Relaxed structures from a DFT study of these cases:
- tricarbonyl(cycloheptatriene)molybdenum adsorbed on a full inhibitor layer of acetylacetone (enol) (bound by Hacac + NH2* → C5H7O2* + NH3; 3.4 per nm²) on amorphous Si3N4 with 4.3 NH2 and 4.3 NH per nm²
- the reaction [C5H7O2]* + Mo(cht)(CO)3 → [C5H7O2]Mo(cht)(CO)2* + CO (Mo(cht)(CO)3 = tricarbonyl(cycloheptatriene)molybdenum) at a full inhibitor layer of acetylacetone (enol) (bound by Hacac + NH2* → C5H7O2* + NH3; 3.4 per nm²) on amorphous Si3N4 with 4.3 NH2 and 4.3 NH per nm²
- the reaction Mo(cht)(CO)3 → Mo(cht)(CO)2* + CO (Mo(cht)(CO)3 = tricarbonyl(cycloheptatriene)molybdenum) at a full inhibitor layer of acetylacetone (enol) (bound by Hacac + NH2* → C5H7O2* + NH3; 3.4 per nm²) on amorphous Si3N4 with 4.3 NH2 and 4.3 NH per nm²
- tricarbonyl(cycloheptatriene)molybdenum adsorbed on a full inhibitor layer of acetylacetone (enol) (bound by Hacac + NH2* → C5H7O2* + NH3; 3.4 per nm²), less one molecule per cell, on amorphous Si3N4 with 4.3 NH2 and 4.3 NH per nm²
- the reaction [C5H7O2]* + Mo(cht)(CO)3 → [C5H7O2]Mo(cht)(CO)2* + CO (Mo(cht)(CO)3 = tricarbonyl(cycloheptatriene)molybdenum) at a full inhibitor layer of acetylacetone (enol) (bound by Hacac + NH2* → C5H7O2* + NH3; 3.4 per nm²), less one molecule per cell, on amorphous Si3N4 with 4.3 NH2 and 4.3 NH per nm²
- the reaction Mo(cht)(CO)3 → Mo(cht)(CO)2* + CO (Mo(cht)(CO)3 = tricarbonyl(cycloheptatriene)molybdenum) at a full inhibitor layer of acetylacetone (enol) (bound by Hacac + NH2* → C5H7O2* + NH3; 3.4 per nm²), less one molecule per cell, on amorphous Si3N4 with 4.3 NH2 and 4.3 NH per nm²

They can include metastable forms and reference structures, such as a clean host or a free molecule. Learned potentials proposed many of the starting structures, and made any amorphous part.

A slab (C20H48N42O8Si31), relaxed in r2SCAN+rVV10 with the first 39 atoms held:
149
Lattice="10.7284 0 0 0.5929 10.8538 0 0 0 27.5" pbc="T T F"
H 2.188 4.547 6
H 5.754 2.33 6.18
H 10.494 4.261 6.169
H 3.997 7.335 6.398
H 6.981 8.052 6.417
H 3.483 2.948 6.589
H 6.258 10.457 6.727
H 5.228 4.859 6.786
Si 1.007 4.577 6.898
H 1.956 8.568 7.009
H 10.335 1.802 7.178
N 3.734 6.919 7.282
Si 5.192 1.868 7.478
N 3.711 2.662 7.536
N 8.811 6.255 7.483
H 2.967 10.382 7.474
N 5.474 0.144 7.553
H 8.732 0.884 7.605
H 11.187 8.916 7.608
N 0.959 6.191 7.706
Si 7.428 7.49 7.714
N 8.138 0.096 7.828
Si 4.791 5.75 7.882
Si 2.231 7.385 7.867
N 10.335 8.554 8.019
N 1.193 3.546 8.275
Si 10.277 6.88 8.401
N 3.258 10.443 8.433
Si 10.619 2.415 8.501
N 6.178 6.616 8.522
Si 6.697 0.455 8.707
N 6.376 2.136 8.839
Si 2.889 3.427 8.774
Si 9.291 9.658 8.783
Si 8.696 4.95 8.914
N 7.897 8.588 8.904
N 9.094 3.269 8.985
N 3.942 4.813 9.137
N 2.371 7.853 9.543
Si 2.266 0.799 9.611
N 0.545 1.133 9.55
Si 3.489 9.264 9.635
Si 7.496 3.026 9.838
N 9.793 5.967 9.787
N 7.275 4.739 9.896
N 3.071 2.273 10.003
N 4.988 8.639 10.015
Si 6.646 8.92 10.043
Si 6.427 6.2 10.215
N 7.115 10.532 10.348
N 9.661 10.513 10.315
Si 3.931 5.1 10.824
N 3.431 10.571 10.801
Si 10.547 0.252 10.893
Si 1.964 7.078 11.111
N 7.054 7.585 11.088
N 5.016 6.292 11.245
N 2.313 5.344 11.324
N 7.776 2.434 11.448
Si 10.023 5.755 11.451
Si 8.443 10.347 11.514
Si 3.667 2.453 11.618
N 4.658 3.794 11.597
Si 4.706 7.956 11.631
N 0.983 9.677 11.63
N 11.105 7.056 11.744
N 10.51 4.109 11.781
N 3.042 7.991 12.143
N 4.758 1.271 12.197
N 10.511 1.357 12.25
Si 9.437 2.758 12.284
Si 1.415 4.229 12.339
Si 4.399 10.702 12.251
Si 10.654 8.57 12.437
N 8.97 8.864 12.373
Si 6.456 1.725 12.526
H 5.086 4.064 12.472
N 8.724 6.034 12.538
Si 7.929 7.52 12.522
N 2.229 2.712 12.592
N 5.302 9.284 12.591
N 7.425 0.394 12.918
Si 2.16 9.351 12.874
Si 1.286 1.372 13.204
H 8.533 5.295 13.209
N 2.962 10.834 13.301
H 5.318 9.082 13.593
O 6.213 2.849 13.735
H 7.752 10.66 13.7
H 3.635 6.02 13.772
N 9.051 3.19 13.878
O 1.165 4.854 13.891
O 6.979 7.595 13.904
N 0.878 8.783 13.887
H 3.757 4.294 14.193
H 9.749 3.698 14.42
H 6.229 5.224 14.4
H 8.649 2.478 14.473
C 3.438 5.278 14.55
H 0.993 8.111 14.634
O 0.794 1.618 14.769
H 9.519 0.089 14.868
C 1.99 5.217 14.868
C 6.37 3.181 15.009
O 4.38 8.167 14.994
H 9.283 8.516 15.01
O 5.683 0.266 15.109
H 3.47 1.696 15.143
H 9.243 6.757 15.092
C 6.615 4.633 15.23
C 7.335 7.707 15.19
H 7.693 4.805 15.306
H 4.015 5.539 15.43
C 8.788 7.667 15.49
C 9.345 0.156 15.944
C 1.513 1.23 15.852
C 2.832 1.9 16.007
C 6.018 0.924 16.096
C 6.324 2.333 16.072
H 2.681 2.981 16.071
O 10.013 4.767 16.056
C 1.537 5.51 16.118
C 4.981 8.039 16.061
H 9.219 1.215 16.183
H 6.165 4.972 16.161
C 6.411 7.846 16.18
H 9.041 10.452 16.207
C 10.928 5.34 16.648
H 8.986 7.733 16.557
C 1.052 0.311 16.726
C 11.107 10.443 16.706
H 2.282 5.883 16.81
H 3.342 1.559 16.906
H 6.508 2.801 17.032
H 6.814 7.841 17.185
H 3.167 8.326 17.175
C 4.213 8.087 17.363
O 10.983 9.411 17.364
H 6.693 10.06 17.369
H 1.719 0.024 17.53
C 6.071 0.287 17.466
H 4.288 7.122 17.875
H 5.175 0.57 18.028
H 6.933 0.639 18.036
C 10.707 5.911 18.027
H 10.896 6.99 18.019
H 4.647 8.828 18.04
H 9.687 5.713 18.352
H 0.681 5.468 18.738

A slab (C30H56MoN42O11Si31), relaxed in r2SCAN+rVV10 with the first 39 atoms held:
171
Lattice="10.7284 0 0 0.5929 10.8538 0 0 0 30" pbc="T T F"
H 2.188 4.547 6
H 5.754 2.33 6.18
H 10.494 4.261 6.169
H 3.997 7.335 6.398
H 6.981 8.052 6.418
H 3.483 2.948 6.589
H 6.258 10.457 6.727
H 5.228 4.859 6.786
Si 1.007 4.577 6.898
H 1.956 8.568 7.009
H 10.335 1.802 7.178
N 3.734 6.919 7.282
Si 5.192 1.868 7.478
N 3.711 2.662 7.536
N 8.811 6.255 7.483
H 2.967 10.382 7.474
N 5.474 0.144 7.553
H 8.732 0.884 7.606
H 11.187 8.916 7.608
N 0.959 6.191 7.706
Si 7.428 7.49 7.714
N 8.138 0.096 7.828
Si 4.791 5.75 7.882
Si 2.231 7.385 7.867
N 10.335 8.554 8.019
N 1.193 3.546 8.275
Si 10.277 6.88 8.401
N 3.258 10.443 8.433
Si 10.619 2.415 8.501
N 6.178 6.616 8.522
Si 6.697 0.455 8.707
N 6.376 2.136 8.839
Si 2.889 3.427 8.774
Si 9.291 9.658 8.783
Si 8.696 4.95 8.914
N 7.897 8.588 8.904
N 9.094 3.269 8.985
N 3.942 4.813 9.137
N 2.371 7.853 9.543
N 0.544 1.132 9.549
Si 2.265 0.798 9.613
Si 3.489 9.264 9.636
Si 7.494 3.025 9.838
N 9.793 5.967 9.784
N 7.276 4.739 9.898
N 3.067 2.274 10.006
N 4.989 8.64 10.017
Si 6.648 8.921 10.044
Si 6.429 6.201 10.215
N 7.117 10.532 10.348
N 9.661 10.51 10.315
Si 3.933 5.098 10.825
N 3.43 10.57 10.805
Si 10.542 0.257 10.892
Si 1.97 7.073 11.108
N 7.05 7.587 11.093
N 5.017 6.291 11.244
N 2.318 5.343 11.328
N 7.772 2.43 11.446
Si 10.028 5.753 11.446
Si 8.443 10.345 11.516
Si 3.668 2.453 11.619
N 4.659 3.793 11.598
Si 4.713 7.955 11.632
N 0.978 9.687 11.641
N 11.11 7.055 11.733
N 10.52 4.107 11.766
N 3.045 7.99 12.14
N 4.755 1.269 12.194
N 10.506 1.365 12.244
Si 9.43 2.767 12.271
Si 1.416 4.229 12.341
Si 4.398 10.701 12.256
Si 10.656 8.564 12.431
N 8.974 8.862 12.374
Si 6.451 1.722 12.529
H 5.102 4.061 12.467
N 8.734 6.033 12.533
Si 7.934 7.516 12.523
N 2.231 2.711 12.601
N 5.299 9.282 12.598
N 7.422 0.391 12.916
Si 2.163 9.345 12.868
Si 1.284 1.37 13.194
H 8.529 5.273 13.18
N 2.955 10.831 13.31
H 5.326 9.084 13.602
O 6.22 2.86 13.729
H 7.747 10.658 13.697
N 9.031 3.274 13.838
H 3.589 6.091 13.833
O 1.155 4.849 13.892
O 6.997 7.591 13.913
N 0.894 8.742 13.884
H 3.764 4.352 14.15
H 9.748 3.736 14.396
H 8.498 2.679 14.452
H 6.192 5.224 14.467
C 3.417 5.302 14.57
H 1.043 7.996 14.552
O 0.712 1.62 14.729
C 1.972 5.186 14.891
O 5.612 0.269 15.027
H 9.082 0.977 15.037
C 6.332 3.165 15.02
O 4.417 8.189 15.043
H 9.335 8.443 15.027
H 9.253 6.683 15.068
C 7.367 7.679 15.198
H 10.505 10.324 15.217
C 6.587 4.61 15.275
H 7.666 4.777 15.339
H 3.285 1.157 15.46
H 3.993 5.527 15.462
C 8.822 7.595 15.486
C 9.253 0.166 15.743
H 2.892 2.863 15.661
C 1.264 1.52 15.943
O 9.993 4.68 16.038
H 8.899 10.545 15.991
C 5.88 0.905 16.052
C 2.702 1.864 16.058
C 6.246 2.299 16.066
C 5.028 8.021 16.099
H 6.157 4.921 16.226
C 1.514 5.417 16.151
C 6.459 7.827 16.199
H 9.011 7.614 16.558
C 10.898 5.228 16.665
H 2.257 5.749 16.865
C 9.892 0.665 16.993
C 0.511 1.152 17.014
H 6.416 2.747 17.037
H 3.032 1.823 17.094
H 6.869 7.794 17.201
H 3.252 8.338 17.255
C 5.774 0.244 17.403
C 4.273 7.991 17.407
H 6.908 10.152 17.382
H 4.721 0.014 17.592
H 4.255 6.967 17.793
O 9.223 0.571 18.049
H 0.971 1.232 17.99
C 10.658 5.737 18.062
H 10.956 6.787 18.143
H 6.158 0.866 18.209
H 4.769 8.596 18.168
H 9.611 5.612 18.332
O 4.132 4.385 18.598
H 0.545 5.174 18.768
C 4.263 3.344 19.011
O 7.668 3.833 19.328
C 8.269 2.864 19.563
H 9.251 9.121 19.554
C 10.781 2.463 19.939
O 0.994 3.159 19.865
H 7.203 10.165 19.993
Mo 9.29 1.27 20.081
C 9.227 9.804 20.4
C 8.029 10.425 20.644
H 0.585 9.385 20.664
C 10.512 10.036 20.992
H 6.153 0.875 21.715
C 7.134 0.419 21.85
C 10.285 0.211 21.887
C 8.16 1.526 22.016
H 0.61 0.241 22.147
H 7.761 2.487 22.324
C 9.506 1.3 22.357
H 7.669 10.655 22.757
H 10.054 2.083 22.869

A slab (C29H56MoN42O10Si31), relaxed in r2SCAN+rVV10 with the first 39 atoms held:
169
Lattice="10.7284 0 0 0.5929 10.8538 0 0 0 30" pbc="T T F"
H 2.188 4.547 6
H 5.754 2.33 6.18
H 10.494 4.261 6.169
H 3.997 7.335 6.398
H 6.981 8.052 6.418
H 3.483 2.948 6.589
H 6.258 10.457 6.727
H 5.228 4.859 6.786
Si 1.007 4.577 6.898
H 1.956 8.568 7.009
H 10.335 1.802 7.178
N 3.734 6.919 7.282
Si 5.192 1.868 7.478
N 3.711 2.662 7.536
N 8.811 6.255 7.483
H 2.967 10.382 7.474
N 5.474 0.144 7.553
H 8.732 0.884 7.606
H 11.187 8.916 7.608
N 0.959 6.191 7.706
Si 7.428 7.49 7.714
N 8.138 0.096 7.828
Si 4.791 5.75 7.882
Si 2.231 7.385 7.867
N 10.335 8.554 8.019
N 1.193 3.546 8.275
Si 10.277 6.88 8.401
N 3.258 10.443 8.433
Si 10.619 2.415 8.501
N 6.178 6.616 8.522
Si 6.697 0.455 8.707
N 6.376 2.136 8.839
Si 2.889 3.427 8.774
Si 9.291 9.658 8.783
Si 8.696 4.95 8.914
N 7.897 8.588 8.904
N 9.094 3.269 8.985
N 3.942 4.813 9.137
N 2.371 7.853 9.543
Si 2.265 0.797 9.614
N 0.545 1.134 9.552
Si 3.49 9.263 9.636
Si 7.494 3.026 9.836
N 9.793 5.969 9.783
N 7.276 4.739 9.898
N 3.065 2.275 10.008
N 4.989 8.639 10.019
Si 6.648 8.921 10.044
Si 6.429 6.201 10.217
N 7.116 10.532 10.345
N 9.661 10.515 10.312
Si 3.934 5.096 10.826
N 3.432 10.569 10.806
Si 10.541 0.262 10.893
Si 1.974 7.072 11.107
N 7.048 7.588 11.098
N 5.017 6.289 11.245
N 2.319 5.341 11.332
N 7.771 2.428 11.443
Si 10.031 5.755 11.442
Si 8.444 10.346 11.511
Si 3.664 2.452 11.623
N 4.658 3.791 11.6
Si 4.716 7.953 11.634
N 0.98 9.689 11.635
N 0.385 7.056 11.728
N 10.522 4.107 11.755
N 3.047 7.989 12.14
N 4.752 1.269 12.196
N 10.503 1.368 12.25
Si 9.428 2.772 12.263
Si 1.412 4.229 12.342
Si 4.399 10.699 12.259
Si 10.659 8.565 12.421
N 8.978 8.864 12.364
Si 6.448 1.72 12.526
H 5.103 4.06 12.467
N 8.739 6.036 12.53
Si 7.941 7.517 12.525
N 2.228 2.711 12.609
N 5.298 9.28 12.604
N 7.416 0.388 12.91
Si 2.164 9.347 12.862
Si 1.281 1.37 13.207
H 8.54 5.276 13.18
N 2.954 10.831 13.311
H 5.331 9.082 13.608
O 6.23 2.86 13.726
H 7.741 10.653 13.689
N 9.023 3.308 13.817
O 1.136 4.842 13.898
H 3.539 6.058 13.871
O 7.027 7.593 13.927
N 0.892 8.748 13.876
H 3.767 4.317 14.147
H 8.462 2.747 14.434
H 9.738 3.777 14.371
H 6.159 5.229 14.463
C 3.397 5.248 14.591
H 1.032 8.01 14.555
O 0.719 1.61 14.75
H 10.325 10.485 14.848
C 1.961 5.077 14.921
O 5.59 0.276 15.009
C 6.3 3.168 15.019
O 4.451 8.128 15.049
H 9.385 8.437 14.968
H 9.028 1.19 15.144
H 9.294 6.683 15.162
C 7.41 7.699 15.208
C 6.565 4.614 15.266
H 7.646 4.78 15.306
H 3.274 1.051 15.483
H 3.976 5.466 15.482
C 8.867 7.634 15.496
C 9.158 0.205 15.58
H 2.87 2.731 15.828
H 8.785 10.588 15.752
C 5.828 0.905 16.043
C 1.248 1.355 15.958
C 2.681 1.7 16.133
C 6.175 2.308 16.064
O 9.938 4.669 16.058
C 5.06 7.912 16.097
H 6.153 4.932 16.221
C 1.536 5.112 16.214
C 6.5 7.822 16.21
H 9.056 7.749 16.561
C 10.952 4.79 16.746
C 9.897 0.285 16.866
H 2.312 5.291 16.948
C 0.498 0.814 16.957
H 6.304 2.76 17.04
H 3.002 1.563 17.164
H 6.908 7.82 17.214
H 3.228 7.863 17.207
H 5.63 10.27 17.348
C 5.755 0.231 17.387
C 4.29 7.704 17.381
H 7.332 10.664 17.624
H 4.45 6.687 17.753
H 0.59 8.224 17.848
H 0.964 0.727 17.932
O 9.912 10.677 17.882
H 5.507 0.922 18.192
C 10.895 4.559 18.232
H 4.647 8.371 18.17
H 0.69 3.63 18.475
H 9.864 4.463 18.565
H 0.665 5.361 18.78
H 9.347 7.328 18.769
C 0.486 8.283 18.931
H 2.355 9.325 18.943
C 10.048 7.779 19.462
C 1.517 9.043 19.568
Mo 10.259 10.251 19.927
C 9.936 1.253 20.389
C 8.394 10.685 20.383
O 10.092 2.385 20.619
O 6.727 0.069 20.75
C 9.799 7.579 20.935
C 1.52 9.577 20.88
H 8.77 7.246 21.072
H 2.37 10.208 21.118
H 10.445 6.786 21.337
C 9.99 8.876 21.701
C 11.23 9.517 21.864
H 9.264 9.069 22.482
H 0.638 10.171 22.718

A slab (C25H51MoN43O9Si31), relaxed in r2SCAN+rVV10 with the first 39 atoms held:
160
Lattice="10.7284 0 0 0.5929 10.8538 0 0 0 30" pbc="T T F"
H 2.188 4.547 6
H 5.754 2.33 6.18
H 10.494 4.261 6.169
H 3.997 7.335 6.398
H 6.981 8.052 6.417
H 3.483 2.948 6.589
H 6.258 10.457 6.727
H 5.228 4.859 6.786
Si 1.007 4.577 6.898
H 1.956 8.568 7.009
H 10.335 1.802 7.178
N 3.734 6.919 7.282
Si 5.192 1.868 7.478
N 3.711 2.662 7.536
N 8.811 6.255 7.483
H 2.967 10.382 7.474
N 5.474 0.144 7.553
H 8.732 0.884 7.606
H 11.187 8.916 7.608
N 0.959 6.191 7.706
Si 7.428 7.49 7.714
N 8.138 0.096 7.828
Si 4.791 5.75 7.882
Si 2.231 7.385 7.867
N 10.335 8.554 8.019
N 1.193 3.546 8.275
Si 10.277 6.88 8.401
N 3.258 10.443 8.433
Si 10.619 2.415 8.501
N 6.178 6.616 8.522
Si 6.697 0.455 8.707
N 6.376 2.136 8.839
Si 2.889 3.427 8.774
Si 9.291 9.658 8.783
Si 8.696 4.95 8.914
N 7.897 8.588 8.904
N 9.094 3.269 8.985
N 3.942 4.813 9.137
N 2.371 7.853 9.543
Si 2.256 0.795 9.611
N 0.534 1.13 9.553
Si 3.486 9.263 9.633
Si 7.501 3.026 9.841
N 9.795 5.964 9.789
N 7.275 4.739 9.894
N 3.061 2.266 10.002
N 4.987 8.641 10.012
Si 6.646 8.918 10.04
Si 6.427 6.199 10.215
N 7.106 10.531 10.347
N 9.649 10.505 10.322
Si 3.933 5.097 10.824
N 3.422 10.567 10.801
Si 10.529 0.259 10.897
Si 1.965 7.077 11.108
N 7.052 7.585 11.09
N 5.014 6.294 11.237
N 2.314 5.348 11.318
N 7.803 2.453 11.456
Si 10.027 5.761 11.456
Si 8.424 10.34 11.52
Si 3.665 2.448 11.616
N 4.648 3.785 11.576
Si 4.704 7.954 11.622
N 0.968 9.691 11.647
N 11.104 7.064 11.738
N 10.526 4.127 11.816
N 3.038 7.994 12.139
N 4.746 1.268 12.234
Si 4.389 10.7 12.245
N 10.5 1.369 12.251
Si 9.442 2.778 12.292
H 5.155 3.983 12.437
Si 1.438 4.241 12.356
Si 10.646 8.57 12.441
N 8.958 8.863 12.393
Si 6.462 1.776 12.541
N 8.725 6.035 12.54
Si 7.917 7.513 12.533
N 2.226 2.707 12.597
N 5.291 9.279 12.597
N 7.392 0.394 12.908
Si 2.154 9.347 12.875
Si 1.28 1.371 13.193
H 8.555 5.318 13.239
N 2.954 10.832 13.307
H 5.243 9.038 13.593
H 3.761 6.044 13.672
H 7.795 10.669 13.716
N 6.21 2.925 13.78
N 9.054 3.229 13.904
O 1.27 4.877 13.911
O 6.965 7.56 13.92
N 0.881 8.76 13.893
H 6.992 3.475 14.109
H 3.877 4.327 14.085
H 9.78 3.707 14.437
H 8.681 2.492 14.487
H 5.543 2.714 14.507
C 3.585 5.31 14.461
H 1.027 8.034 14.584
O 0.731 1.594 14.749
C 2.148 5.27 14.836
H 10.126 10.849 14.754
H 9.381 8.25 14.935
O 4.349 8.278 15.01
H 3.374 1.604 15.223
C 7.322 7.771 15.193
H 4.211 5.565 15.313
H 9.058 6.552 15.31
C 8.756 7.579 15.529
C 9.221 0.114 15.792
C 1.389 1.236 15.869
H 9.005 1.175 15.942
H 8.915 10.383 15.987
C 2.719 1.868 16.059
H 2.607 2.956 16.075
O 7.199 4.839 16.09
C 1.742 5.625 16.084
C 4.997 8.33 16.058
O 5.711 0.648 16.208
O 10.28 4.719 16.232
C 6.424 8.119 16.158
H 8.952 7.794 16.577
C 0.433 5.457 16.676
H 2.508 6.046 16.724
C 10.901 10.536 16.738
C 0.857 0.375 16.768
C 7.016 4.047 16.905
C 6.038 1.429 16.997
H 3.183 1.544 16.987
H 6.848 8.231 17.149
H 3.218 8.741 17.178
C 4.286 8.631 17.357
H 1.47 0.129 17.626
O 10.684 9.634 17.552
H 0.408 7.306 17.791
H 4.682 9.558 17.785
H 9.703 2.203 17.872
C 10.941 6.241 17.95
H 4.465 7.838 18.088
Mo 6.616 2.743 18.346
H 9.916 6.113 18.295
H 8.395 0.277 18.417
C 4.802 3.491 18.358
O 3.741 3.954 18.401
C 9.029 2.272 18.718
H 0.911 5.901 18.722
C 8.254 1.173 19.012
H 9.938 4.121 19.212
C 9.231 3.429 19.661
H 7.907 5.216 19.771
C 7.923 4.139 19.895
C 7.172 1.107 19.955
H 6.712 0.133 20.076
C 6.836 3.569 20.528
C 6.539 2.167 20.621
H 9.663 3.086 20.61
H 6.055 4.23 20.889
H 5.653 1.907 21.189

A slab (C25H51MoN43O9Si31), relaxed in r2SCAN+rVV10 with the first 39 atoms held:
160
Lattice="10.7284 0 0 0.5929 10.8538 0 0 0 30" pbc="T T F"
H 2.188 4.547 6
H 5.754 2.33 6.18
H 10.494 4.261 6.169
H 3.997 7.335 6.398
H 6.981 8.052 6.417
H 3.483 2.948 6.589
H 6.258 10.457 6.727
H 5.228 4.859 6.786
Si 1.007 4.577 6.898
H 1.956 8.568 7.009
H 10.335 1.802 7.178
N 3.734 6.919 7.282
Si 5.192 1.868 7.478
N 3.711 2.662 7.536
N 8.811 6.255 7.483
H 2.967 10.382 7.474
N 5.474 0.144 7.553
H 8.732 0.884 7.606
H 11.187 8.916 7.608
N 0.959 6.191 7.706
Si 7.428 7.49 7.714
N 8.138 0.096 7.828
Si 4.791 5.75 7.882
Si 2.231 7.385 7.867
N 10.335 8.554 8.019
N 1.193 3.546 8.275
Si 10.277 6.88 8.401
N 3.258 10.443 8.433
Si 10.619 2.415 8.501
N 6.178 6.616 8.522
Si 6.697 0.455 8.707
N 6.376 2.136 8.839
Si 2.889 3.427 8.774
Si 9.291 9.658 8.783
Si 8.696 4.95 8.914
N 7.897 8.588 8.904
N 9.094 3.269 8.985
N 3.942 4.813 9.137
N 2.371 7.853 9.543
Si 2.258 0.797 9.611
N 0.538 1.135 9.556
Si 3.486 9.263 9.632
Si 7.499 3.026 9.842
N 9.79 5.967 9.79
N 7.276 4.739 9.896
N 3.064 2.269 10.005
N 4.988 8.641 10.008
Si 6.646 8.92 10.041
Si 6.429 6.201 10.217
N 7.11 10.532 10.345
N 9.656 10.511 10.317
Si 3.933 5.096 10.824
N 3.421 10.567 10.8
Si 10.533 0.263 10.901
Si 1.968 7.073 11.105
N 7.046 7.591 11.1
N 5.015 6.291 11.237
N 2.316 5.344 11.32
N 7.794 2.447 11.455
Si 10.019 5.761 11.457
Si 8.434 10.337 11.513
Si 3.664 2.448 11.621
N 4.653 3.786 11.583
Si 4.711 7.955 11.618
N 0.974 9.692 11.643
N 11.108 7.058 11.732
N 10.518 4.122 11.803
N 3.043 7.993 12.133
N 4.742 1.263 12.228
Si 4.386 10.697 12.242
N 10.501 1.372 12.26
Si 9.433 2.778 12.29
H 5.15 4.017 12.435
Si 1.427 4.24 12.351
Si 10.655 8.565 12.43
N 8.972 8.863 12.378
Si 6.459 1.758 12.543
N 8.723 6.044 12.548
Si 7.921 7.525 12.542
N 2.228 2.713 12.604
N 5.287 9.279 12.597
N 7.399 0.383 12.899
Si 2.16 9.347 12.87
Si 1.282 1.374 13.206
H 8.559 5.324 13.248
N 2.955 10.832 13.308
H 5.226 9.035 13.593
H 3.633 6.194 13.709
H 7.846 10.666 13.721
N 6.208 2.805 13.863
N 9.017 3.256 13.88
O 1.219 4.876 13.9
O 6.987 7.631 13.935
N 0.891 8.746 13.881
H 6.846 3.536 14.133
H 3.84 4.479 14.09
H 5.334 2.815 14.363
H 9.736 3.714 14.441
H 8.547 2.572 14.454
C 3.491 5.438 14.484
H 1.034 8.024 14.577
O 0.756 1.611 14.761
C 2.055 5.314 14.84
H 10.223 10.457 14.823
H 9.441 8.236 14.914
O 4.367 8.366 15.035
C 7.352 7.904 15.195
H 3.428 1.571 15.308
H 4.091 5.713 15.346
H 8.998 6.596 15.397
H 9.247 1.123 15.587
O 6.642 5.177 15.581
C 8.771 7.655 15.551
C 9.317 0.054 15.768
C 1.408 1.312 15.906
H 2.653 3.036 15.941
C 2.741 1.955 16.072
O 10.166 4.687 16.122
C 1.611 5.637 16.086
C 6.468 8.319 16.149
C 5.028 8.435 16.075
H 8.953 10.49 16.079
H 7.15 1.901 16.277
C 6.536 4.701 16.632
H 8.98 7.925 16.584
C 0.302 5.391 16.651
H 2.347 6.075 16.749
C 0.877 0.494 16.843
C 10.947 10.597 16.81
H 3.151 1.756 17.06
H 6.899 8.446 17.135
H 9.132 2.849 17.217
H 3.27 8.85 17.23
H 5.259 1.122 17.429
C 7.197 1.92 17.361
C 4.316 8.599 17.397
O 10.748 9.716 17.643
H 1.478 0.311 17.725
C 8.351 2.569 17.916
H 10.951 7.108 17.949
C 6.088 1.461 18.039
C 10.778 6.029 17.995
H 4.381 7.662 17.961
H 4.8 9.359 18.015
H 9.755 5.835 18.313
Mo 6.463 3.885 18.408
C 4.503 4.145 18.546
O 3.359 4.259 18.66
H 0.754 5.627 18.73
C 6.733 5.723 19.06
C 8.514 3.053 19.22
H 9.418 3.624 19.397
O 6.895 6.823 19.381
C 6.073 1.107 19.504
H 6.789 0.303 19.718
H 5.084 0.734 19.769
C 6.37 2.332 20.334
C 7.564 3.023 20.297
H 7.773 3.709 21.111
H 5.707 2.548 21.163
